Relaxed crystal structures

La3ScGe3 (P-62m), relaxed in r2SCAN:
{"group": "P-62m", "cell": {"a": 8.053, "c": 3.393}, "sites": [["La", "3f", 0.3931, 0, 0], ["Sc", "1a", 0, 0, 0], ["Ge", "3g", 0.713, 0, 0.5]]}

La3ScGe3 (R3c), relaxed in r2SCAN:
{"group": "R3c", "cell": {"a": 13.037, "c": 7.756}, "sites": [["Sc", "6a", 0, 0, 0.12], ["La", "18b", 0.2107, -0.0767, 0.2894], ["Ge", "18b", -0.1557, -0.1943, -0.0837]]}

La3ScGe3 (Cmce), relaxed in r2SCAN:
{"group": "Cmce", "cell": {"a": 24.341, "b": 7.871, "c": 7.92}, "sites": [["La", "8f", 0, 0.1765, 0.1754], ["La", "16g", 0.1801, 0.1715, 0.1681], ["Sc", "8d", 0.4045, 0, 0], ["Ge", "8d", 0.2852, 0, 0], ["Ge", "16g", 0.0909, 0.1256, 0.8753]]}

La3ScGe3 (C2), relaxed in r2SCAN:
{"group": "I2", "cell": {"a": 9.076, "b": 9.141, "c": 9.205, "beta": 91.14}, "sites": [["Sc", "4c", 0.8201, 0.065, 0.0576], ["La", "4c", 0.1832, 0.9357, 0.5696], ["La", "4c", 0.064, 0.3229, 0.3177], ["La", "4c", 0.9298, 0.6879, 0.8148], ["Ge", "2a", 0, 0.3528, 0], ["Ge", "2b", 0, 0.6293, 0.5], ["Ge", "4c", 0.1153, 0.0071, 0.2325], ["Ge", "4c", 0.7477, 0.2617, 0.3766]]}

La3ScGe3 (Cc), relaxed in r2SCAN:
{"group": "Cc", "cell": {"a": 60.256, "b": 7.962, "c": 7.895, "beta": 91.56}, "sites": [["Sc", "4a", 0.0635, 0.2626, 0.28], ["Ge", "4a", 0.0635, 0.1232, 0.6474], ["Ge", "4a", 0.0636, 0.3881, 0.915], ["La", "4a", 0.0271, 0.4218, 0.6009], ["La", "4a", 0.0285, 0.089, 0.9414], ["Sc", "4a", 0.0935, 0.4042, 0.6196], ["La", "4a", 0.0988, 0.0708, 0.9667], ["Ge", "4a", 0.0138, 0.2386, 0.2762], ["Ge", "4a", 0.11, 0.3044, 0.282], ["Sc", "4a", 0.1821, 0.2514, 0.7073], ["Ge", "4a", 0.1868, 0.1151, 0.0555], ["Ge", "4a", 0.1854, 0.4006, 0.3346], ["La", "4a", 0.1469, 0.4313, 0.0147], ["La", "4a", 0.1523, 0.0957, 0.3531], ["La", "4a", 0.2205, 0.4217, 0.0355], ["La", "4a", 0.2209, 0.0835, 0.3741], ["Ge", "4a", 0.1342, 0.2231, 0.6987], ["Ge", "4a", 0.2471, 0.2497, 0.7112], ["Sc", "4a", 0.3107, 0.7489, 0.2294], ["Ge", "4a", 0.3074, 0.613, 0.5813], ["Ge", "4a", 0.3079, 0.8947, 0.8622], ["La", "4a", 0.2729, 0.9213, 0.5458], ["La", "4a", 0.2728, 0.5817, 0.8855], ["La", "4a", 0.3445, 0.9194, 0.5619], ["La", "4a", 0.343, 0.5936, 0.8938], ["Ge", "4a", 0.3576, 0.7363, 0.2399], ["Sc", "4a", 0.4362, 0.7499, 0.7841], ["Ge", "4a", 0.4358, 0.618, 0.1726], ["Ge", "4a", 0.4357, 0.8651, 0.421], ["La", "4a", 0.4007, 0.9127, 0.1145], ["La", "4a", 0.399, 0.5735, 0.4617], ["La", "4a", 0.4712, 0.9133, 0.1301], ["La", "4a", 0.4728, 0.5744, 0.4756], ["Ge", "4a", 0.3865, 0.7629, 0.776], ["Ge", "4a", 0.4848, 0.7613, 0.7976]]}

La3ScGe3 (Pnma), relaxed in r2SCAN:
{"group": "Pnma", "cell": {"a": 12.818, "b": 4.428, "c": 14.513}, "sites": [["La", "4c", 0.2757, 0.25, 0.2942], ["La", "4c", 0.5789, 0.25, 0.4024], ["La", "4c", 0.3543, 0.25, 1.0084], ["Sc", "4c", 0.5313, 0.25, 0.7939], ["Ge", "4c", 0.5913, 0.25, 0.6135], ["Ge", "4c", 0.7401, 0.25, 0.8624], ["Ge", "4c", 0.0534, 0.25, 0.3695]]}

La3ScGe3 (Cc), relaxed in r2SCAN:
{"group": "Cc", "cell": {"a": 58.981, "b": 8.028, "c": 7.87, "beta": 88.1}, "sites": [["Sc", "4a", 0.0595, 0.2642, 0.308], ["Ge", "4a", 0.0582, 0.1172, 0.6577], ["Ge", "4a", 0.0574, 0.3945, 0.9533], ["Sc", "4a", 0.0296, 0.4104, 0.6545], ["Sc", "4a", 0.0881, 0.4048, 0.6363], ["La", "4a", 0.0228, 0.0739, 0.9781], ["La", "4a", 0.0943, 0.0754, 0.9719], ["Ge", "4a", 0.0099, 0.2823, 0.3183], ["Ge", "4a", 0.1066, 0.3067, 0.2861], ["La", "4a", 0.1817, 0.25, 0.6658], ["Ge", "4a", 0.1863, 0.1298, 0.0389], ["Ge", "4a", 0.1852, 0.3786, 0.2796], ["La", "4a", 0.1439, 0.4367, -0.0114], ["La", "4a", 0.1493, 0.0893, 0.3366], ["La", "4a", 0.2213, 0.4277, -0.0248], ["La", "4a", 0.2215, 0.0767, 0.3274], ["Ge", "4a", 0.1286, 0.2215, 0.6875], ["Ge", "4a", 0.2469, 0.2501, 0.6454], ["La", "4a", 0.3097, 0.7492, 0.1303], ["Ge", "4a", 0.308, 0.6311, 0.5089], ["Ge", "4a", 0.3084, 0.8743, 0.7484], ["La", "4a", 0.272, 0.9267, 0.4618], ["La", "4a", 0.272, 0.5749, 0.8138], ["La", "4a", 0.3473, 0.9249, 0.4429], ["La", "4a", 0.3459, 0.5881, 0.7898], ["Ge", "4a", 0.362, 0.7342, 0.1237], ["Sc", "4a", 0.4396, 0.7493, 0.635], ["Ge", "4a", 0.4419, 0.6032, -0.0096], ["Ge", "4a", 0.4411, 0.8895, 0.2879], ["La", "4a", 0.4056, 0.9076, -0.0142], ["La", "4a", 0.4039, 0.5796, 0.3193], ["La", "4a", 0.4769, 0.9248, -0.034], ["Sc", "4a", 0.4691, 0.593, 0.2888], ["Ge", "4a", 0.3896, 0.7643, 0.6451], ["Ge", "4a", 0.4892, 0.7171, 0.624]]}

La3ScGe3 (Pnma), relaxed in r2SCAN:
{"group": "Pnma", "cell": {"a": 7.859, "b": 23.675, "c": 7.934}, "sites": [["Sc", "8d", 0.1442, 0.0739, 0.3388], ["La", "8d", 0.9939, 0.0587, 0.8162], ["La", "4c", 0.1324, 0.25, 0.3303], ["La", "4c", 0.9863, 0.25, 0.833], ["La", "8d", 0.3055, 0.1561, 0.0006], ["Ge", "8d", 0.9247, 0.1532, 0.1229], ["Ge", "8d", 0.1945, 0.1532, 0.6148], ["Ge", "8d", 0.3041, 0.0249, 0.0491]]}

La3ScGe3 (Pbam), relaxed in r2SCAN:
{"group": "Pbam", "cell": {"a": 7.869, "b": 7.921, "c": 24.303}, "sites": [["Sc", "2c", 0, 0.5, 0], ["Ge", "4g", 0.1259, 0.8749, 0], ["La", "8i", 0.1722, 0.1689, 0.0895], ["Ge", "4f", 0, 0.5, 0.123], ["Ge", "4e", 0, 0, 0.1943], ["La", "8i", 0.6713, 0.168, 0.2287], ["Sc", "4e", 0, 0, 0.3136], ["Ge", "8i", 0.6252, 0.8758, 0.3179], ["La", "8i", 0.6757, 0.1751, 0.4092], ["Sc", "2b", 0, 0, 0.5], ["Ge", "4h", 0.6248, 0.8764, 0.5]]}

La3ScGe3 (C2/c), relaxed in r2SCAN:
{"group": "C2/c", "cell": {"a": 9.343, "b": 12.348, "c": 7.794, "beta": 120.63}, "sites": [["La", "4a", 0, 0, 0], ["La", "8f", 0.1633, 0.2914, 0.193], ["Sc", "4e", 0, 0.5573, 0.25], ["Ge", "4e", 0, 0.7897, 0.25], ["Ge", "8f", 0.2047, 0.4259, 0.5697]]}

La3ScGe3 (P21/c), relaxed in r2SCAN:
{"group": "P2_1/c", "cell": {"a": 9.134, "b": 13.332, "c": 7.858, "beta": 125.98}, "sites": [["Sc", "4e", 0.9178, 0.032, 0.1887], ["La", "4e", 0.6111, 0.0204, 0.3221], ["La", "4e", 0.8242, 0.3117, 0.2981], ["La", "4e", 0.7115, 0.7557, 0.0243], ["Ge", "4e", 0.7717, 0.5637, 0.2876], ["Ge", "4e", 0.025, 0.13, 0.5683], ["Ge", "4e", 0.5954, 0.1566, 0.9646]]}
